Relaxed structures: Pm-3m TiRu(111) on P-3m1 AgScSe2(10-10)

3 cells of TiRu(111) on 2 of AgScSe2(10-10), with [11-2] along [1-21-3]; the film is strained by +3.5% and +1.4% in the plane and −1.9% along its normal. The learned potential PET-MAD placed the film on the substrate, for up to three pairs of terminations. DFT then relaxed up to 6 Å on each side of the interface, with the rest of the substrate held and the rest of the film rigid, and the same atoms of each slab alone.

The interface (14 Ag, 21 Ru, 14 Sc, 28 Se and 21 Ti atoms), relaxed in r2SCAN+rVV10:
98
Lattice="3.8851 6.591 0 -3.8851 6.591 0 0 0 48" pbc="T T F"
Se -1.942 8.192 6.684
Se 1.943 8.192 6.684
Sc -0.001 2.927 7.867
Ag -0.004 6.527 7.924
Sc -0.001 9.518 7.867
Ag -0.004 13.118 7.924
Se -1.944 4.685 8.779
Se 1.941 4.685 8.779
Se 0 1.694 10.163
Se 0 8.285 10.163
Ag -1.945 6.482 11.102
Ag 1.94 6.482 11.102
Sc -1.943 9.883 11.163
Sc 1.942 9.883 11.163
Se 0 4.833 12.275
Se 0 11.424 12.275
Se -1.942 8.349 13.397
Se 1.942 8.349 13.397
Ag 0 0 14.519
Sc 0 3.295 14.519
Ag 0 6.591 14.519
Sc 0 9.886 14.519
Se -1.942 4.833 15.64
Se 1.942 4.833 15.64
Se 0 1.758 16.762
Se 0 8.349 16.762
Sc -1.942 3.295 17.883
Sc 1.943 3.295 17.883
Ag -1.942 6.591 17.883
Ag 1.942 6.591 17.883
Se 0 4.833 19.005
Se 0 11.424 19.005
Se -1.942 8.349 20.126
Se 1.942 8.349 20.126
Ag 0 0 21.248
Sc 0 3.295 21.248
Ag 0 6.591 21.248
Sc 0 9.886 21.248
Se -1.942 4.833 22.369
Se 1.942 4.833 22.369
Se 0 1.758 23.491
Se 0 8.349 23.491
Ag -2.005 6.512 24.547
Sc 1.946 3.313 24.584
Ag 2.035 6.523 24.627
Sc 1.879 9.856 24.619
Se -0.064 4.854 25.822
Se -0.022 11.361 25.812
Se -2.084 8.232 26.694
Se 1.858 8.195 26.769
Sc -0.104 3.088 27.75
Sc -0.163 9.664 27.864
Ag -0.037 6.458 28.206
Se 2.05 4.904 29.153
Ag -2.201 7.822 29.337
Se -2.087 3.651 29.583
Ru 0.442 8.068 30.448
Ru 0.299 3.528 30.492
Ru 0.299 12.171 30.486
Ti -0.89 5.787 31.054
Ti 2.984 7.862 31.064
Ti -0.921 9.968 31.123
Ru 1.637 5.704 32.076
Ru -2.24 7.854 32.086
Ru 1.707 10.069 32.127
Ti 0.383 3.482 32.91
Ti 0.395 7.869 32.889
Ti 0.372 12.259 32.867
Ru 2.976 7.879 33.749
Ru -0.918 5.682 33.752
Ru -0.916 10.066 33.764
Ti 1.684 5.684 34.587
Ti -2.199 7.864 34.607
Ti 1.68 10.079 34.631
Ru 0.395 3.482 35.476
Ru 0.395 7.876 35.476
Ru 0.395 12.271 35.476
Ti -0.9 5.679 36.344
Ti 2.985 7.877 36.344
Ti -0.9 10.073 36.344
Ru 1.703 5.679 37.218
Ru -2.182 7.876 37.218
Ru 1.703 10.073 37.218
Ti 0.411 3.483 38.107
Ti 0.411 7.877 38.107
Ti 0.411 12.271 38.107
Ru -0.878 5.68 38.955
Ru 3.007 7.877 38.955
Ru -0.878 10.074 38.955
Ti 1.716 5.682 39.88
Ti -2.169 7.879 39.88
Ti 1.716 10.076 39.88
Ru 0.424 3.482 40.541
Ru 0.424 7.876 40.541
Ru 0.424 12.27 40.541
Ti -0.85 5.683 41.368
Ti 3.035 7.88 41.368
Ti -0.85 10.077 41.368

The strained slab of Pm-3m TiRu(111) alone (21 Ru and 21 Ti atoms), relaxed in r2SCAN+rVV10:
42
Lattice="3.8851 6.591 0 -3.8851 6.591 0 0 0 24" pbc="T T F"
Ru 0.18 3.47 6.605
Ru 0.138 7.874 6.603
Ru 0.17 12.294 6.605
Ti -1.119 5.675 7.274
Ti 2.747 7.879 7.274
Ti -1.116 10.082 7.274
Ru 1.471 5.684 8.107
Ru -2.411 7.879 8.113
Ru 1.47 10.075 8.105
Ti 0.183 3.481 8.912
Ti 0.175 7.878 8.915
Ti 0.182 12.278 8.912
Ru -1.112 5.68 9.815
Ru 2.769 7.879 9.814
Ru -1.112 10.078 9.815
Ti 1.484 5.682 10.669
Ti -2.401 7.879 10.669
Ti 1.484 10.076 10.668
Ru 0.196 3.485 11.543
Ru 0.196 7.879 11.543
Ru 0.196 12.273 11.543
Ti -1.098 5.682 12.41
Ti 2.787 7.879 12.41
Ti -1.098 10.076 12.41
Ru 1.504 5.682 13.285
Ru -2.381 7.879 13.285
Ru 1.504 10.076 13.285
Ti 0.212 3.486 14.174
Ti 0.213 7.88 14.174
Ti 0.212 12.274 14.174
Ru -1.076 5.683 15.022
Ru 2.809 7.88 15.022
Ru -1.076 10.077 15.022
Ti 1.518 5.684 15.946
Ti -2.367 7.881 15.946
Ti 1.518 10.078 15.946
Ru 0.226 3.485 16.608
Ru 0.226 7.879 16.608
Ru 0.226 12.273 16.608
Ti -1.048 5.685 17.434
Ti 2.837 7.882 17.434
Ti -1.048 10.079 17.434

The interface (14 Ag, 21 Ru, 14 Sc, 28 Se and 21 Ti atoms), relaxed in r2SCAN+rVV10:
98
Lattice="3.8851 6.591 0 -3.8851 6.591 0 0 0 48" pbc="T T F"
Se -1.942 8.192 6.632
Se 1.943 8.192 6.632
Sc -0.001 2.927 7.815
Sc -0.001 9.518 7.815
Ag -0.004 6.527 7.872
Ag -0.004 13.118 7.872
Se -1.944 4.685 8.727
Se 1.941 4.685 8.727
Se 0 1.694 10.111
Se 0 8.285 10.111
Ag -1.945 6.482 11.051
Ag 1.94 6.482 11.051
Sc -1.943 9.883 11.112
Sc 1.942 9.883 11.112
Se 0 4.833 12.224
Se 0 11.424 12.224
Se -1.942 8.349 13.345
Se 1.942 8.349 13.345
Ag 0 0 14.467
Sc 0 3.295 14.467
Ag 0 6.591 14.467
Sc 0 9.886 14.467
Se -1.942 4.833 15.588
Se 1.942 4.833 15.588
Se 0 1.758 16.71
Se 0 8.349 16.71
Sc -1.942 3.295 17.831
Sc 1.943 3.295 17.831
Ag -1.942 6.591 17.831
Ag 1.942 6.591 17.831
Se 0 4.833 18.953
Se 0 11.424 18.953
Se -1.942 8.349 20.074
Se 1.942 8.349 20.074
Ag 0 0 21.196
Sc 0 3.295 21.196
Ag 0 6.591 21.196
Sc 0 9.886 21.196
Se -1.942 4.833 22.317
Se 1.942 4.833 22.317
Se 0 1.758 23.439
Se 0 8.349 23.439
Sc -1.961 3.343 24.502
Sc 1.957 3.358 24.486
Ag -2.023 6.714 24.741
Ag 2.005 6.779 24.823
Se 0.021 4.955 25.431
Se -0.022 11.449 25.598
Se -1.892 8.664 26.892
Se 1.993 8.459 27.068
Sc -0.028 3.714 27.684
Sc 0.093 10.123 27.965
Se -1.948 5.42 28.149
Ag 0.316 1.055 28.743
Se 1.794 5.134 29.049
Ag -0.631 7.521 29.473
Ti 1.975 7.454 30.441
Ti -2.089 5.126 30.54
Ti -2.094 9.561 30.567
Ru 0.469 5.156 31.338
Ru 0.539 9.55 31.297
Ru -3.341 7.354 31.417
Ti -0.759 2.967 32.122
Ti -0.729 11.756 32.12
Ti -0.74 7.329 32.179
Ru 1.851 7.353 32.974
Ru -2.04 9.559 33.006
Ru -2.043 5.14 33.05
Ti 0.564 5.153 33.886
Ti -3.341 7.354 33.921
Ti 0.559 9.544 33.877
Ru -0.736 2.953 34.748
Ru -0.737 11.745 34.736
Ru -0.732 7.353 34.753
Ti -2.021 5.154 35.603
Ti 1.864 7.351 35.603
Ti -2.021 9.548 35.603
Ru 0.569 5.154 36.47
Ru -3.316 7.351 36.47
Ru 0.569 9.548 36.47
Ti -0.719 2.957 37.368
Ti -0.719 7.351 37.368
Ti -0.719 11.745 37.368
Ru -2.005 5.154 38.202
Ru 1.88 7.351 38.202
Ru -2.005 9.548 38.202
Ti 0.589 5.153 39.126
Ti -3.296 7.35 39.126
Ti 0.589 9.547 39.126
Ru -0.701 2.958 39.888
Ru -0.701 7.352 39.888
Ru -0.701 11.746 39.888
Ti -1.991 5.151 40.781
Ti 1.894 7.348 40.781
Ti -1.991 9.545 40.781
Ru 0.618 5.156 41.403
Ru -3.268 7.353 41.403
Ru 0.618 9.55 41.403

The strained slab of Pm-3m TiRu(111) alone (21 Ru and 21 Ti atoms), relaxed in r2SCAN+rVV10:
42
Lattice="3.8851 6.591 0 -3.8851 6.591 0 0 0 24" pbc="T T F"
Ti -2.047 5.151 6.597
Ti 1.838 7.348 6.597
Ti -2.047 9.545 6.597
Ru 0.557 5.151 7.401
Ru -3.328 7.348 7.401
Ru 0.557 9.545 7.401
Ti -0.735 2.954 8.102
Ti -0.735 7.348 8.102
Ti -0.735 11.742 8.102
Ru -2.03 5.151 9.011
Ru 1.855 7.348 9.011
Ru -2.03 9.545 9.011
Ti 0.565 5.151 9.888
Ti -3.32 7.348 9.888
Ti 0.565 9.545 9.888
Ru -0.722 2.954 10.749
Ru -0.722 7.348 10.749
Ru -0.722 11.742 10.749
Ti -2.01 5.151 11.606
Ti 1.875 7.348 11.606
Ti -2.01 9.546 11.606
Ru 0.58 5.152 12.473
Ru -3.305 7.348 12.473
Ru 0.58 9.546 12.473
Ti -0.707 2.954 13.371
Ti -0.707 7.348 13.371
Ti -0.707 11.742 13.371
Ru -1.993 5.151 14.205
Ru 1.892 7.348 14.205
Ru -1.993 9.545 14.205
Ti 0.601 5.15 15.129
Ti -3.284 7.347 15.129
Ti 0.601 9.544 15.129
Ru -0.689 2.956 15.891
Ru -0.689 7.35 15.891
Ru -0.689 11.744 15.891
Ti -1.979 5.148 16.784
Ti 1.906 7.345 16.784
Ti -1.979 9.543 16.784
Ru 0.629 5.154 17.405
Ru -3.256 7.351 17.405
Ru 0.629 9.548 17.405
